Relaxed crystal structures

NaV6Se8 (R-3), relaxed in r2SCAN+rVV10:
{"group": "R-3", "cell": {"a": 9.604, "c": 11.507}, "sites": [["Na", "3a", 0, 0, 0], ["V", "18f", 0.0158, 0.181, 0.395], ["Se", "6c", 0, 0, 0.2395], ["Se", "18f", 0.0159, 0.3787, 0.2519]]}

V5Se4S4 (C2/m), relaxed in r2SCAN+rVV10:
{"group": "C2/m", "cell": {"a": 11.404, "b": 7.037, "c": 8.211, "beta": 133.45}, "sites": [["V", "2a", 0, 0, 0], ["V", "4h", 0, 0.2143, 0.5], ["V", "4i", 0.2449, 0, 0.9594], ["Se", "4i", 0.2253, 0, 0.6484], ["Se", "4i", 0.3055, 0, 0.3279], ["S", "8j", 0.0518, 0.2409, 0.8399]]}

LiV6Se8 (P1), relaxed in r2SCAN+rVV10:
{"group": "P1", "cell": {"a": 6.68, "b": 6.729, "c": 6.748, "alpha": 93.22, "beta": 93.04, "gamma": 93.18}, "sites": [["Li", "1a", 0, 0, 0], ["V", "1a", 0.2396, 0.4762, 0.4475], ["V", "1a", 0.4324, 0.6314, 0.1005], ["V", "1a", 0.487, 0.8652, 0.4907], ["V", "1a", 0.5793, 0.2884, 0.2995], ["V", "1a", 0.6313, 0.529, 0.6885], ["V", "1a", 0.8143, 0.6695, 0.3512], ["Se", "1a", 0.1652, 0.7997, 0.2838], ["Se", "1a", 0.2503, 0.3023, 0.1139], ["Se", "1a", 0.3114, 0.6953, 0.7612], ["Se", "1a", 0.4165, 0.2113, 0.6191], ["Se", "1a", 0.6494, 0.9484, 0.1699], ["Se", "1a", 0.7528, 0.4637, 0.0292], ["Se", "1a", 0.8181, 0.8623, 0.6759], ["Se", "1a", 0.8983, 0.3506, 0.5156]]}

KV5Se8 (Cm), relaxed in r2SCAN+rVV10:
{"group": "Cm", "cell": {"a": 18.523, "b": 3.661, "c": 8.884, "beta": 105.03}, "sites": [["K", "2a", 0, 0, 0], ["V", "2a", 0.1513, 0, 0.4881], ["V", "2a", 0.2157, 0, 0.8569], ["V", "2a", 0.5099, 0, 0.4976], ["V", "2a", 0.7926, 0, 0.1543], ["V", "2a", 0.8471, 0, 0.5217], ["Se", "2a", 0.0762, 0, 0.6755], ["Se", "2a", 0.2615, 0, 0.343], ["Se", "2a", 0.3429, 0, 0.0125], ["Se", "2a", 0.4197, 0, 0.685], ["Se", "2a", 0.5876, 0, 0.3107], ["Se", "2a", 0.6647, 0, 0.9957], ["Se", "2a", 0.7396, 0, 0.6621], ["Se", "2a", 0.9291, 0, 0.3385]]}

CsV5Se8 (C2/m), relaxed in r2SCAN+rVV10:
{"group": "C2/m", "cell": {"a": 18.594, "b": 3.668, "c": 9.18, "beta": 103.43}, "sites": [["Cs", "2a", 0, 0, 0], ["V", "2d", 0, 0.5, 0.5], ["V", "4i", 0.1523, 0, 0.4953], ["V", "4i", 0.206, 0, 0.8368], ["Se", "4i", 0.0709, 0, 0.6695], ["Se", "4i", 0.2605, 0, 0.3471], ["Se", "4i", 0.3328, 0, 0.0082], ["Se", "4i", 0.41, 0, 0.67]]}

TlV5Se8 (Cm), relaxed in r2SCAN+rVV10:
{"group": "Cm", "cell": {"a": 18.534, "b": 3.649, "c": 8.872, "beta": 104.94}, "sites": [["Tl", "2a", 0, 0, 0], ["V", "2a", 0.1507, 0, 0.4754], ["V", "2a", 0.205, 0, 0.8414], ["V", "2a", 0.4875, 0, 0.4983], ["V", "2a", 0.7819, 0, 0.139], ["V", "2a", 0.8462, 0, 0.507], ["Se", "2a", 0.0682, 0, 0.6588], ["Se", "2a", 0.2577, 0, 0.3334], ["Se", "2a", 0.3329, 0, 0.9996], ["Se", "2a", 0.4098, 0, 0.685], ["Se", "2a", 0.5777, 0, 0.3117], ["Se", "2a", 0.6548, 0, 0.9838], ["Se", "2a", 0.7363, 0, 0.6529], ["Se", "2a", 0.9214, 0, 0.3191]]}

Ti3Se4 (C2/m), relaxed in r2SCAN+rVV10:
{"group": "C2/m", "cell": {"a": 13.557, "b": 3.597, "c": 6.417, "beta": 117.49}, "sites": [["Ti", "2a", 0, 0, 0], ["Ti", "4i", 0.2523, 0, 0.2943], ["Se", "4i", 0.1123, 0, 0.4527], ["Se", "4i", 0.3659, 0, 0.0309]]}
